Relaxed surfaces of Cu3PSe3S (Cm)

Miller indices refer to the conventional cell with roughly a = 7.7 Å, b = 7.8 Å, c = 6.6 Å, beta = 125.1°. A slab's termination, or an adsorbate's site, needn't be the most stable one. Unless it was free, the lattice is the bulk crystal's, which may come from another functional.

A (110) slab (18 Cu, 6 P, 6 S and 18 Se atoms), relaxed in r2SCAN+rVV10 with the first 20 atoms held:
48
Lattice="6.4974 0 0 -2.1168 9.8568 0 0 0 28.6022" pbc="T T F"
Cu 4.326 1.03 11.891
Cu 0.019 5.958 11.891
Se 3.257 3.115 12.476
Se -1.05 8.043 12.476
Cu 0.998 2.688 13.068
Cu 3.188 7.617 13.068
S -0.136 4.52 13.667
S 2.054 9.448 13.667
P 4.36 4.088 14.2
P 0.053 9.017 14.2
Se 1.067 1.048 14.794
Se 3.257 5.977 14.794
Cu 5.305 0.558 15.334
Cu 0.998 5.486 15.334
Se 4.376 2.653 15.972
Se 0.068 7.581 15.972
Cu 2.136 2.054 16.711
Cu 4.326 6.983 16.711
Se 1.067 4.139 17.297
Se 3.257 9.068 17.297
Se 5.493 2.467 7.511
Se 1.259 7.144 7.545
Cu 5.965 0.344 8.029
Cu 3.543 1.846 8.707
S 2.041 3.489 8.729
Cu -0.712 6.739 8.68
S 4.211 8.263 8.814
P 0.122 3.091 9.381
P 2.17 7.884 9.353
Se 5.429 4.92 10.047
Se 1.118 9.833 10.028
Cu 3.136 4.389 10.44
Cu -1.183 9.364 10.431
Se 0.073 1.616 11.141
Se 2.262 6.5 11.165
Cu 5.332 3.581 17.977
Cu 1.083 8.449 18.051
S 2.06 0.533 18.36
S 4.146 5.457 18.375
P 0.053 0.273 18.985
P 2.18 4.969 19.07
Cu 3.218 1.96 19.522
Se 0.895 6.769 19.745
Cu 4.992 6.936 19.7
Se 5.512 2.077 19.787
Cu 2.658 7.984 20.392
Se 2.302 3.707 20.801
Se -1.848 8.894 20.887

A (221) slab (18 Cu, 6 P, 6 S and 18 Se atoms), relaxed in r2SCAN+rVV10 with the first 16 atoms held:
48
Lattice="5.3932 0 0 0.1626 15.0836 0 0 0 23.8139" pbc="T T F"
Se 1.285 7.588 10.927
Cu 2.822 9.403 10.865
Se 1.457 11.343 10.95
Cu 2.578 1.746 10.979
Se 1.271 3.727 11.023
P 2.735 13.214 10.954
S 1.528 14.951 10.978
Cu 2.742 5.642 11.051
Se 4.049 1.885 12.847
Se 4.04 13.214 12.824
Cu 0.184 15.029 12.763
P 5.327 3.757 12.852
S 4.12 5.494 12.875
Cu 5.333 7.372 12.877
Se 4.025 9.354 12.92
Cu 5.497 11.268 12.949
Se 1.397 11.307 6.816
Se 1.228 0.221 7.062
P 2.756 1.924 7.075
S 1.431 3.581 7.129
Se 1.137 7.558 7.187
Cu 2.275 13.248 7.643
Cu 2.222 5.528 7.709
Cu 2.413 9.496 7.835
Cu 0.266 11.228 8.839
Cu 0.102 3.726 8.908
P 5.345 7.589 9.049
Cu 0.017 0.023 9.112
Se 3.949 1.925 9.084
Se 4.1 5.666 9.077
S 4.228 9.404 9.099
Se 4.103 13.151 9.117
Se 1.294 3.802 14.72
Se 1.475 7.44 14.733
S 1.524 11.215 14.707
Cu 2.623 1.78 14.798
P 2.646 9.416 14.751
Se 1.388 14.939 14.775
Cu 3.083 5.566 14.917
Cu 2.843 13.056 14.931
Cu 5.123 11.352 15.939
Cu 4.963 7.445 16.079
Cu 4.852 3.538 16.192
S 3.976 1.58 16.598
Se 3.841 9.469 16.607
P 5.368 0.025 16.729
Se 4.196 13.255 16.855
Se 4.117 5.531 16.999

A (22-3) slab (18 Cu, 6 P, 6 S and 18 Se atoms), relaxed in r2SCAN+rVV10 with the first 16 atoms held:
48
Lattice="5.3932 0 0 -0.0246 15.1828 0 0 0 23.7507" pbc="T T F"
Se 1.123 1.892 10.84
P 5.211 0.022 10.87
Se 1.247 5.711 10.856
Cu 5.287 7.711 10.898
Cu 5.321 11.321 10.912
Se 1.131 13.376 10.928
Cu 5.17 3.845 11.025
S 1.271 9.537 11.018
Se 3.933 0.047 12.741
Se 3.784 11.411 12.726
Cu 2.58 2.047 12.784
Cu 2.613 5.657 12.797
Se 3.816 7.713 12.813
P 2.479 9.541 12.755
S 3.957 3.874 12.903
Cu 2.438 13.364 12.91
Se 1.304 1.843 6.719
Se 1.175 9.7 7.003
P 5.111 11.465 7.02
Se 1.206 13.196 7.014
S 1.422 5.726 7.295
Cu 0.375 3.736 7.633
Cu 0.275 0.032 7.704
Cu 0.353 7.654 7.704
Cu 2.389 1.802 8.773
Se 3.838 3.782 9.016
P 2.574 5.694 8.986
Se 3.813 7.633 8.986
Cu 2.39 9.582 9.025
Se 3.934 11.41 9.023
Cu 2.58 13.39 8.97
S 3.972 0.069 9.145
Se 1.053 1.942 14.627
P 5.206 3.857 14.644
Se 1.033 5.802 14.612
Se 1.132 9.546 14.633
Cu 5.203 11.593 14.707
S 1.205 13.376 14.732
Cu 5.136 15.079 14.817
Cu 4.906 7.712 14.965
Cu 2.874 1.896 16.02
Cu 2.901 5.83 16.019
Cu 2.953 9.588 16.134
Se 4.067 3.841 16.541
P 2.256 13.322 16.632
Se 3.815 11.661 16.652
Se 3.726 15.077 16.713
S 3.691 7.687 16.784

A (11-1) slab (18 Cu, 6 P, 6 S and 18 Se atoms), relaxed in r2SCAN+rVV10 with the first 18 atoms held:
48
Lattice="6.5452 0 0 -2.1196 9.8367 0 0 0 28.5258" pbc="T T F"
Cu 4.491 3.958 11.865
Cu 0.159 8.876 11.865
S 5.472 2.006 12.555
S 1.14 6.925 12.555
Cu 1.052 2.524 13.018
Cu 3.265 7.442 13.018
Se 2.332 0.629 13.683
Se 4.545 5.547 13.683
P 4.48 1.129 14.205
P 0.148 6.047 14.205
Se 1.239 4.125 14.768
Se 3.451 9.044 14.768
Cu 3.427 4.617 15.56
Cu -0.905 9.535 15.56
Se 4.487 2.527 15.988
Se 0.155 7.445 15.988
Cu 0.215 2.988 16.661
Cu 2.428 7.906 16.661
S 3.14 2.885 7.727
S -1.064 7.541 7.728
Cu -1.551 9.568 8.071
Cu 4.972 3.44 8.739
Se 2.361 6.486 8.685
Se 0.111 1.797 8.788
Cu 0.794 8.225 8.775
P 2.284 2.183 9.395
P 4.393 6.973 9.435
Se 3.348 0.233 10.062
Se -0.963 5.149 10.114
Cu 5.608 0.737 10.659
Cu 1.308 5.703 10.654
Se 2.206 3.55 11.214
Se 4.414 8.437 11.19
S 3.47 6.002 17.313
S 1.189 1.014 17.384
Cu 3.244 1.697 17.917
Cu -0.983 6.574 17.889
Se 0.364 4.652 18.37
Se 2.447 9.568 18.375
P 0.182 0.041 19.006
P 2.505 5.204 19.017
Se 3.711 3.328 19.594
Cu 1.313 8.08 19.695
Se -0.978 8.013 19.758
Cu -0.455 3.185 19.897
Cu 1.929 2.253 20.425
Se 2.423 6.373 20.819
Se 0.017 1.21 20.971

A (010) slab (9 Cu, 3 P, 3 S and 9 Se atoms), relaxed in r2SCAN+rVV10 with the first 8 atoms held:
24
Lattice="6.4974 0 0 -2.1168 6.2032 0 0 0 23.83" pbc="T T F"
P 0.053 0.138 10.9
S 2.054 0.824 10.9
Cu 2.209 3.109 10.9
Se 4.449 4.061 10.9
Cu 3.188 0.137 12.7
Se 5.447 0.865 12.742
Cu 5.378 3.239 12.93
Se 1.14 3.967 12.889
Se 2.373 0.997 6.929
P 2.268 3.306 6.957
S 4.308 3.873 7.017
Cu -1.701 6.002 7.54
Cu -1.045 3.29 8.843
Se 1.224 3.944 8.926
Cu 3.109 0.112 9
Se 5.416 0.888 9.067
Se 2.195 0.985 14.712
S 4.221 3.973 14.741
P 2.213 3.275 14.753
Cu 6.345 0.149 14.923
Cu 5.492 2.627 15.976
Cu 3.915 0.249 16.085
Se 1.076 4.062 16.474
Se 5.84 0.716 17.166

A (13-2) slab (18 Cu, 6 P, 6 S and 18 Se atoms), relaxed in r2SCAN+rVV10 with the first 18 atoms held:
48
Lattice="6.5452 0 0 2.156 11.8227 0 0 0 25.9244" pbc="T T F"
Cu 1.158 3.614 10.875
S 7.628 11.438 11.06
Cu 4.491 1.679 11.221
Se 4.488 9.722 11.532
Cu 3.208 11.723 11.693
Se 7.727 7.982 11.947
P 6.636 9.967 12.212
Se 4.431 6.026 12.414
Cu 3.371 8.11 12.87
S 1.14 4.111 13.055
Cu 6.704 6.175 13.215
Se 4.545 2.394 13.527
Cu 3.265 4.396 13.688
Se 1.239 0.655 13.941
P 6.693 2.64 14.207
Se 6.643 10.522 14.409
Cu 3.427 0.783 14.865
S 3.352 8.607 15.05
S 3.124 2.079 6.977
Se 6.588 0.557 7.491
Se 2.089 8.801 8.019
Se 5.38 10.626 7.959
Cu 5.052 2.196 8.13
Cu 2.613 3.789 8.141
P 2.154 0.727 8.256
Cu 7.639 10.736 8.876
S 5.36 6.987 9.037
Cu 4.136 8.933 9.142
Se 2.227 5.418 9.634
Cu 7.51 7.557 9.589
Se 5.527 3.519 9.951
P 4.451 5.576 10.208
Se 2.207 1.511 10.427
Cu 2.377 10.692 15.328
Se 6.769 7.133 15.421
Cu 5.384 9.086 15.869
Se 3.398 5.129 15.961
Cu 5.668 5.302 16.11
P 2.34 7.166 16.269
Se 6.608 3.233 16.432
Cu 2.372 3.182 16.724
S 3.371 1.28 17.054
Cu 5.529 1.318 17.169
Se 2.464 11.365 17.649
Se 5.468 9.68 18.149
Cu 7.759 9.481 18.162
Se 2.357 7.481 18.39
P 4.628 11.748 18.507

A (13-2) slab (18 Cu, 6 P, 6 S and 18 Se atoms), relaxed in r2SCAN+rVV10 with the first 18 atoms held:
48
Lattice="6.5452 0 0 2.156 11.8227 0 0 0 25.9244" pbc="T T F"
Cu 1.158 3.614 10.875
S 7.628 11.438 11.06
Cu 4.491 1.679 11.221
Se 4.488 9.722 11.532
Cu 3.208 11.723 11.693
Se 7.727 7.982 11.947
P 6.636 9.967 12.212
Se 4.431 6.026 12.414
Cu 3.371 8.11 12.87
S 1.14 4.111 13.055
Cu 6.704 6.175 13.215
Se 4.545 2.394 13.527
Cu 3.265 4.396 13.688
Se 1.239 0.655 13.941
P 6.693 2.64 14.207
Se 6.643 10.522 14.409
Cu 3.427 0.783 14.865
S 3.352 8.607 15.05
S 3.132 2.08 6.961
Se 6.592 0.585 7.464
Se 5.379 10.638 7.944
Cu 5.05 2.209 8.123
Cu 2.632 3.785 8.129
Se 2.107 8.823 8.113
P 2.15 0.738 8.244
Cu 7.623 10.788 8.858
S 5.348 6.962 9.026
Cu 4.188 8.945 9.181
Se 2.226 5.404 9.628
Cu 7.465 7.528 9.593
Se 5.527 3.513 9.955
P 4.44 5.561 10.212
Se 2.207 1.509 10.42
Cu 2.384 10.689 15.318
Se 6.772 7.131 15.425
Cu 5.384 9.086 15.867
Se 3.398 5.127 15.96
Cu 5.667 5.296 16.103
P 2.343 7.162 16.27
Se 6.607 3.225 16.43
Cu 2.368 3.182 16.722
S 3.369 1.279 17.056
Cu 5.522 1.311 17.178
Se 2.475 11.363 17.635
Cu 7.766 9.481 18.167
Se 5.475 9.673 18.15
Se 2.368 7.48 18.389
P 4.621 11.738 18.5

A (31-3) slab (18 Cu, 6 P, 6 S and 18 Se atoms), relaxed in r2SCAN+rVV10 with the first 18 atoms held:
48
Lattice="6.5544 0 0 -2.228 11.8945 0 0 0 25.7182" pbc="T T F"
Se 1.07 8.199 10.728
Cu 1.029 0.146 11.03
S 4.339 10.081 11.387
P 4.342 2.135 11.451
Se 3.298 0.147 11.756
Se -0.049 1.948 12.148
Cu 1.029 4.068 12.08
Cu 4.455 5.816 12.512
Se 3.298 3.705 12.708
Cu 1.029 7.546 13.01
S 0.013 5.587 13.367
P 4.342 9.535 13.431
Se 3.298 7.547 13.736
Se -0.049 9.348 14.128
Cu 1.029 11.468 14.06
Cu 0.128 1.321 14.493
Se 3.298 11.104 14.688
Cu 3.257 3.051 14.99
P -0.16 11.189 7.198
S 2.183 7.057 7.466
Se -1.01 9.147 7.611
Cu 3.245 8.986 7.681
Se 2.009 10.915 8.055
Cu 5.371 0.911 8.59
Se 1.112 0.791 8.708
Cu 2.271 2.761 9.036
S 4.441 2.718 9.408
P 2.15 6.666 9.409
Cu 5.351 4.697 9.635
Se 1.096 4.646 9.726
Cu -1.134 8.717 9.93
Se 4.288 6.605 10.249
Cu 2.228 10.328 10.411
S 2.257 1.07 15.363
P 0.003 5.118 15.415
Se 5.517 3.072 15.699
Se 2.212 5.027 15.993
Cu 3.358 7.307 16.103
Cu 0.405 8.607 16.516
Se -0.964 6.6 16.75
Cu 3.368 10.249 16.967
P 2.388 0.311 17.376
Cu 5.991 1.877 17.59
Cu 1.836 3.468 17.554
S 2.312 8.44 17.613
Se -0.871 10.272 17.707
Se 4.499 0.168 18.143
Se 1.401 1.712 18.872

A (310) slab (18 Cu, 6 P, 6 S and 18 Se atoms), relaxed in r2SCAN+rVV10 with the first 18 atoms held:
48
Lattice="6.4974 0 0 2.1903 11.9015 0 0 0 25.7735" pbc="T T F"
Cu 3.188 5.472 10.718
Se 5.447 9.541 11.063
Cu 6.516 7.398 11.372
S 8.551 11.308 11.582
Cu 3.188 9.391 11.776
Se 3.257 1.195 12.022
P 6.55 11.129 12.244
Se 6.566 3.139 12.45
Cu 0.998 0.966 12.715
Se 3.257 5.035 13.059
Cu 4.326 2.892 13.368
S 6.361 6.802 13.579
Cu 0.998 4.885 13.773
Se 3.257 8.591 14.019
P 4.36 6.623 14.241
Se 6.566 10.535 14.446
Cu 7.495 8.361 14.711
Se 1.067 0.529 15.055
Se 1.298 6.947 6.878
S 4.302 8.487 7.582
Se 7.771 10.32 7.963
Cu 5.781 6.949 8.13
Cu 1.84 5.233 8.225
Se 2.27 0.239 8.3
P 2.343 8.397 8.275
Cu 5.488 10.08 8.688
Se 5.535 2.171 8.943
Cu 0.197 0.051 9.365
Cu 3.293 1.767 9.679
S 2.102 3.749 9.722
Se 5.445 5.676 10.037
P 6.53 3.648 10.253
Se 2.261 7.653 10.464
Cu 4.334 10.294 15.406
S 4.178 2.105 15.484
Cu 5.37 0.229 15.981
Se 1.064 4.067 16.046
Cu 5.278 3.85 16.069
P 2.212 2.076 16.303
Se 4.46 5.995 16.449
Cu 2.159 5.976 16.734
Se 7.591 7.973 17.106
Cu 5.309 8.013 17.246
S 4.129 9.764 17.604
Cu 5.401 11.486 18.065
Se 7.703 11.508 18.252
Se 2.257 1.705 18.405
P 2.189 9.493 18.518

A (041) slab (18 Cu, 6 P, 6 S and 18 Se atoms), relaxed in r2SCAN+rVV10 with the first 19 atoms held:
48
Lattice="7.594 0 0 -3.699 11.2846 0 0 0 24.5693" pbc="T T F"
Se 3.745 3.041 10.294
Cu 0.081 9.995 10.689
P 3.751 9.95 10.673
S 2.037 11.116 11.093
Se -1.989 11.2 11.124
Cu -1.902 6.756 11.434
Cu 1.895 6.678 11.65
Se 3.794 8.083 11.957
Se -0.003 8.033 12.095
Cu 0.032 3.702 12.49
P 3.702 3.658 12.474
S 1.988 4.823 12.895
Se 5.556 4.907 12.925
Cu 5.643 0.464 13.236
Cu 1.846 0.386 13.452
Se 3.745 1.791 13.758
Se -0.052 1.741 13.897
P -0.046 8.65 14.275
Cu 3.878 8.695 14.292
P 3.567 0.23 6.852
S 1.932 1.437 7.442
Se 5.398 1.535 7.387
Cu -0.087 0.49 7.696
Se -0.06 9.676 8.293
Cu 1.764 8.33 8.441
Se 3.784 9.481 8.437
Cu -1.826 8.225 8.53
P -0.11 4.897 8.645
S -1.772 6.183 9.253
Se 1.749 6.203 9.282
Cu 3.867 5.189 9.408
Cu 1.758 1.82 9.632
Cu 5.691 1.666 9.731
Se -0.102 3.2 10.179
S -1.77 9.827 14.722
Se 1.83 9.902 14.738
Cu 1.93 5.521 15.076
Cu 5.638 5.456 15.278
Se -0.009 6.854 15.604
Se 3.789 6.792 15.655
P -0.116 2.428 16.069
Cu 3.762 2.319 16.161
S 5.789 3.536 16.472
Cu -1.458 11.161 16.479
Se 1.683 3.66 16.568
Cu 1.427 11.222 16.607
Se -0.102 0.521 17.227
Se 3.615 0.858 18.009

A (20-1) slab (9 Cu, 3 P, 3 S and 9 Se atoms), relaxed in r2SCAN+rVV10 with the first 8 atoms held:
24
Lattice="6.5452 0 0 -2.0628 6.2117 0 0 0 23.8149" pbc="T T F"
Se -0.974 5.426 10.867
Cu 3.277 0.138 10.991
Cu 5.384 3.058 10.991
S 3.259 2.371 11.096
P 2.267 3.087 12.822
Se 0.119 2.366 12.877
Se 2.275 5.353 12.877
Cu -1.997 6.164 12.948
Se 3.174 2.433 6.779
S -1.08 5.503 7.382
Cu 2.905 0.404 7.767
Cu 5.015 3.328 7.767
P -0.001 0.001 9.023
Cu 2.489 2.927 8.974
Se 0.076 2.274 9.082
Se 2.349 5.423 9.082
Se 3.398 2.271 14.638
Cu -0.915 3.237 14.892
S -1.063 5.491 14.858
Cu 1.122 6.06 14.892
Cu 1.915 3.341 16.162
P -1.944 6.126 16.721
Se -0.034 2.209 16.836
Se 2.375 5.548 16.836

A (131) slab (18 Cu, 6 P, 6 S and 18 Se atoms), relaxed in r2SCAN+rVV10 with the first 18 atoms held:
48
Lattice="6.5452 0 0 -2.3265 11.7903 0 0 0 25.8223" pbc="T T F"
Se 0.975 9.545 10.751
Cu 3.058 5.572 11.071
Se 4.224 7.622 11.341
P -0.059 3.795 11.515
S 0.933 5.648 11.761
Cu 3.221 1.861 11.891
Se 4.338 3.929 12.226
Cu 0.009 0.018 12.575
Se 1.032 2.22 12.751
Cu 0.788 10.037 13.071
Se 4.281 0.297 13.341
P 4.216 8.26 13.515
S -1.337 10.112 13.761
Cu 0.951 6.326 13.891
Se 2.069 8.394 14.226
Cu 4.284 4.483 14.576
Se -1.238 6.684 14.752
Cu 0.845 2.711 15.071
P 2.255 6.627 7.21
Se -0.117 10.769 7.32
Cu -1.289 8.772 7.566
S 3.101 8.481 7.659
Se 0.097 6.94 8.08
Cu 5.44 5.092 8.53
Se 3.164 5.059 8.719
Cu 2.177 2.99 9.071
Se -0.135 3.145 9.313
P -0.118 11.096 9.438
Cu 5.367 1.106 9.677
S 3.207 1.185 9.748
Cu 3.104 9.085 9.794
Se 4.302 11.107 10.29
Cu -0.035 7.315 10.468
Se 1.994 4.775 15.335
P 4.31 0.874 15.52
S 5.274 2.783 15.745
Cu -1.363 10.401 16.001
Se 2.088 0.881 16.104
Cu 1.727 9.126 16.61
Se 3.023 11.193 16.826
Cu -1.438 7.425 17.07
Cu 4.881 4.038 17.485
P 1.913 5.671 17.466
Cu 2.411 2.496 17.62
S 2.883 7.459 17.673
Se -0.311 9.349 17.742
Se -0.211 5.712 18.253
Se 2.966 4.256 18.892

A (13-3) slab (21 Cu, 7 P, 7 S and 21 Se atoms), relaxed in r2SCAN+rVV10 with the first 22 atoms held:
56
Lattice="10.0446 0 0 -2.8733 9.6435 0 0 0 25.1001" pbc="T T F"
Cu 8.083 4.685 10.624
Se 3.806 8.628 10.721
P 5.923 7.835 10.868
S 4.384 2.035 11.169
Cu 6.491 1.293 11.278
Se 2.277 5.222 11.426
Cu 4.485 4.271 11.656
Se 0.227 8.418 11.851
Cu 2.376 7.466 12.218
Se 0.972 1.766 12.315
P 3.09 0.972 12.462
S -1.323 4.815 12.763
Cu 0.784 4.074 12.872
Se 6.614 8.003 13.02
Cu -1.222 7.051 13.249
Se 7.438 1.555 13.445
Cu 9.587 0.603 13.812
Se 5.31 4.546 13.908
P 7.427 3.753 14.055
S 3.015 7.596 14.357
Cu 5.121 6.854 14.465
Se 3.781 1.14 14.613
Se 7.053 0.229 6.99
Se 4.995 2.978 7.554
P 7.157 2.387 7.66
Se 0.678 9.384 7.797
S 2.744 6.156 7.997
Cu 6.007 9.382 8.181
Se 1.5 2.914 8.548
Cu 4.585 5.043 8.506
Cu 2.728 8.476 8.477
Cu 3.569 1.71 9.026
Se -0.525 5.898 9.117
P 1.533 5.064 9.263
Cu -0.271 8.266 9.548
S 7.399 8.858 9.686
Se 7.938 2.452 9.854
Cu 0.13 1.529 9.98
Se 5.96 5.637 10.25
Cu 6.039 0.183 14.932
Se 1.836 4.297 15.019
Se -0.415 7.314 15.477
Cu 4.04 3.402 15.618
Cu -0.808 9.581 15.566
P 1.736 6.516 15.704
Cu 0.163 2.923 15.877
S 0.098 0.705 15.982
Se 8.08 3.821 16.279
Cu 7.96 6.105 16.432
Se 5.957 7.131 16.735
Cu 6.328 2.494 17.132
Se 6.744 0.242 17.22
Cu 4.23 5.691 17.483
P 6.047 9.366 17.514
S 4.61 3.594 17.728
Se 2.183 6.771 17.782

A (041) slab (18 Cu, 6 P, 6 S and 18 Se atoms), relaxed in r2SCAN+rVV10 with the first 19 atoms held:
48
Lattice="7.594 0 0 -3.699 11.2846 0 0 0 24.6375" pbc="T T F"
S 1.939 1.131 10.332
Se 5.507 1.215 10.362
Cu 1.895 8.056 10.673
Cu -1.902 7.978 10.889
Se -0.003 9.383 11.195
Se 3.794 9.333 11.334
P -0.095 4.958 11.713
Cu 3.829 5.002 11.729
S -1.809 6.123 12.133
Se 1.759 6.207 12.163
Cu 1.846 1.764 12.474
Cu 5.643 1.686 12.69
Se -0.052 3.091 12.997
Se 3.745 3.041 13.135
Cu 0.081 9.995 13.53
P 3.751 9.95 13.514
S 2.037 11.116 13.935
Se -1.989 11.2 13.965
Cu -1.902 6.756 14.275
Se 7.452 0.187 7.345
P 3.691 6.357 7.81
Se -0.021 10.638 7.77
Cu 2.398 9.733 7.9
Cu -2.409 9.797 7.863
Se -2.039 7.591 8.497
S 2.049 7.618 8.459
Cu 0.102 6.604 8.653
Se 3.656 4.617 9.317
Cu 5.5 3.291 9.435
Cu 1.901 3.122 9.517
Se -0.059 4.395 9.466
Cu 3.863 11.202 9.716
P -0.042 11.241 9.882
Cu 1.831 6.643 14.556
Se 3.764 8.075 14.787
Se -0.022 8.09 14.954
P 3.684 3.687 15.32
Cu -0.019 3.593 15.448
S 1.974 4.777 15.785
Se 5.505 4.913 15.833
Cu 5.794 0.629 16.07
Cu 1.628 0.66 16.246
Se 3.727 1.841 16.581
Cu 3.825 9.424 16.769
Se -0.139 1.908 17.069
P -0.104 8.862 17.121
S -1.762 10.063 17.527
Se 1.727 10.101 17.643

A (021) slab (12 Cu, 4 P, 4 S and 12 Se atoms), relaxed in r2SCAN+rVV10 with the first 16 atoms held:
32
Lattice="6.5452 0 0 -0.0568 7.5938 0 0 0 24.4444" pbc="T T F"
Cu 3.221 1.975 10.176
P 6.486 3.94 10.323
Cu 0.009 0.017 10.351
Cu 3.058 5.771 10.362
Se 4.338 3.882 11.043
S 0.933 5.662 11.048
Se 1.032 2.095 11.1
Se 4.281 0.084 11.163
Cu 0.951 5.755 13.282
P 4.273 0.127 13.428
Cu 0.845 1.957 13.468
Cu 4.284 3.797 13.456
Se 2.125 0.068 14.149
S 5.265 1.849 14.154
Se 5.307 5.875 14.206
Se 2.011 3.864 14.269
P 2.268 0.18 6.904
Cu 5.337 1.918 7.726
Cu 2.223 3.792 7.749
Cu 5.424 5.92 7.679
Se 0.225 0.158 7.925
S 3.21 1.845 7.911
Se 3.18 5.919 7.94
Se 6.468 3.906 8.011
Cu 5.352 1.865 16.489
P 2.05 3.935 16.544
Cu 2.022 0.035 16.626
Cu 5.215 5.856 16.663
Se 6.452 3.871 17.304
S 3 5.636 17.265
Se 3.101 2.115 17.38
Se 6.417 0.085 17.567

A (021) slab (12 Cu, 4 P, 4 S and 12 Se atoms), relaxed in r2SCAN+rVV10 with the first 16 atoms held:
32
Lattice="6.5452 0 0 -0.0568 7.5938 0 0 0 24.4444" pbc="T T F"
Cu 3.221 1.975 10.176
P 6.486 3.94 10.323
Cu 0.009 0.017 10.351
Cu 3.058 5.771 10.362
Se 4.338 3.882 11.043
S 0.933 5.662 11.048
Se 1.032 2.095 11.1
Se 4.281 0.084 11.163
Cu 0.951 5.755 13.282
P 4.273 0.127 13.428
Cu 0.845 1.957 13.468
Cu 4.284 3.797 13.456
Se 2.125 0.068 14.149
S 5.265 1.849 14.154
Se 5.307 5.875 14.206
Se 2.011 3.864 14.269
P 2.27 0.175 6.908
Cu 5.338 1.927 7.731
Cu 5.428 5.922 7.688
Cu 2.23 3.79 7.753
Se 0.225 0.165 7.922
S 3.212 1.843 7.913
Se 3.183 5.918 7.942
Se 6.472 3.911 8.022
Cu 5.34 1.903 16.471
Cu 2.014 0.03 16.618
P 2.05 3.926 16.551
Cu 5.2 5.795 16.643
Se 6.463 3.859 17.317
S 2.998 5.628 17.26
Se 3.102 2.108 17.379
Se 6.387 0.067 17.461

A (20-1) slab (9 Cu, 3 P, 3 S and 9 Se atoms), relaxed in r2SCAN+rVV10 with the first 8 atoms held:
24
Lattice="6.5452 0 0 -2.0628 6.2117 0 0 0 23.8046" pbc="T T F"
Se 0.063 2.407 10.921
P 2.21 3.128 10.867
Se 2.218 5.394 10.921
Cu -2.054 6.206 10.993
Se 3.301 2.341 12.708
Cu -1.055 3.264 12.833
Cu 1.052 6.184 12.833
S -1.073 5.498 12.938
P 6.503 0.03 7.009
Se -0.141 2.309 6.979
Se 2.247 5.618 6.979
Cu 1.87 3.373 7.642
Se -1.096 5.514 8.949
Cu 3.206 0.11 8.956
Cu 5.388 3.134 8.956
S 3.229 2.393 9.158
Se 0.057 2.264 14.731
Se 2.352 5.445 14.731
P -2.024 6.184 14.694
Cu 2.417 2.979 14.928
Cu 3.202 0.685 16.081
Cu 4.842 2.957 16.081
Se -0.911 5.381 16.418
S 2.975 2.576 17.056

A (132) slab (21 Cu, 7 P, 7 S and 21 Se atoms), relaxed in r2SCAN+rVV10 with the first 21 atoms held:
56
Lattice="9.9882 0 0 -2.8523 9.6696 0 0 0 25.0363" pbc="T T F"
Cu 0.743 0.913 10.477
Se 2.892 7.48 10.467
Se -0.778 8.637 10.793
P 7.116 2.008 11.003
Se 8.556 0.266 11.174
Cu 3.699 3.114 11.42
S 5.163 1.43 11.573
Cu 0.066 4.461 11.865
Se 1.492 2.523 12.065
Cu 6.48 5.626 12.075
Se 7.811 3.679 12.391
P 2.864 6.721 12.602
Se 4.304 4.979 12.772
Cu -0.552 7.826 13.018
S 0.911 6.143 13.171
Cu 5.803 9.174 13.463
Cu 5.08 0.669 13.674
Se 7.229 7.235 13.663
Se 3.559 8.392 13.989
P 1.465 1.763 14.2
Se 2.904 0.022 14.37
Se 4.876 8.767 7.221
Se -1.525 7.52 7.265
P 2.823 2.231 7.536
Cu 7.037 9.378 7.676
Se 3.947 0.278 7.82
Cu 6.203 0.478 8.22
S 0.858 1.609 8.325
Cu -0.656 3.1 8.685
Se 7.054 2.633 8.818
Se 3.524 3.829 9.127
Cu 5.771 4.581 9.248
P -1.54 7.002 9.332
Cu 2.086 5.565 9.485
Cu 5.039 8.301 9.496
Se -0.156 5.17 9.569
S 6.456 6.521 10.01
Cu 1.455 9.477 10.13
S 9.455 1.269 14.703
Cu 8.041 3.023 14.703
Cu 4.407 4.172 15.122
Se 5.864 2.247 15.239
Cu 0.768 5.936 15.399
Se 2.032 3.601 15.515
P 7.191 6.465 15.826
Se -1.296 4.83 16.049
Cu 3.645 7.407 16.233
S 5.299 5.841 16.426
Cu 6.34 9.593 16.378
Cu 0.267 8.657 16.613
Cu 2.965 2.216 16.998
Se -2.082 8.062 17.215
Se 1.644 6.891 17.276
P 5.894 1.407 17.407
Se 4.369 9.278 17.558
S 4.02 0.653 17.959

A (132) slab (21 Cu, 7 P, 7 S and 21 Se atoms), relaxed in r2SCAN+rVV10 with the first 21 atoms held:
56
Lattice="9.9882 0 0 -2.8523 9.6696 0 0 0 25.0363" pbc="T T F"
Cu 0.743 0.913 10.477
Se 2.892 7.48 10.467
Se -0.778 8.637 10.793
P 7.116 2.008 11.003
Se 8.556 0.266 11.174
Cu 3.699 3.114 11.42
S 5.163 1.43 11.573
Cu 0.066 4.461 11.865
Se 1.492 2.523 12.065
Cu 6.48 5.626 12.075
Se 7.811 3.679 12.391
P 2.864 6.721 12.602
Se 4.304 4.979 12.772
Cu -0.552 7.826 13.018
S 0.911 6.143 13.171
Cu 5.803 9.174 13.463
Cu 5.08 0.669 13.674
Se 7.229 7.235 13.663
Se 3.559 8.392 13.989
P 1.465 1.763 14.2
Se 2.904 0.022 14.37
Se -1.448 7.49 7.272
Se 4.927 8.853 7.254
P 2.796 2.242 7.544
Cu 7.131 9.335 7.692
Se 3.933 0.318 7.854
Cu 6.194 0.595 8.038
S 0.833 1.622 8.329
Cu -0.674 3.117 8.675
Se 7.046 2.658 8.8
Se 3.515 3.835 9.131
Cu 5.758 4.588 9.23
P -1.525 6.99 9.342
Cu 2.087 5.575 9.482
Cu 5.054 8.289 9.508
Se -0.146 5.158 9.586
S 6.47 6.512 10.007
Cu 1.452 9.469 10.165
S 9.454 1.267 14.703
Cu 8.039 3.02 14.705
Cu 4.4 4.166 15.122
Se 5.861 2.247 15.24
Cu 0.761 5.962 15.4
Se 2.023 3.607 15.508
P 7.189 6.463 15.827
Se -1.292 4.832 16.042
Cu 3.654 7.414 16.238
S 5.3 5.838 16.42
Cu 6.324 9.594 16.378
Cu 0.262 8.659 16.614
Cu 2.963 2.24 17.001
Se -2.091 8.063 17.212
Se 1.65 6.901 17.276
P 5.882 1.416 17.417
Se 4.36 9.288 17.571
S 4.003 0.665 17.959
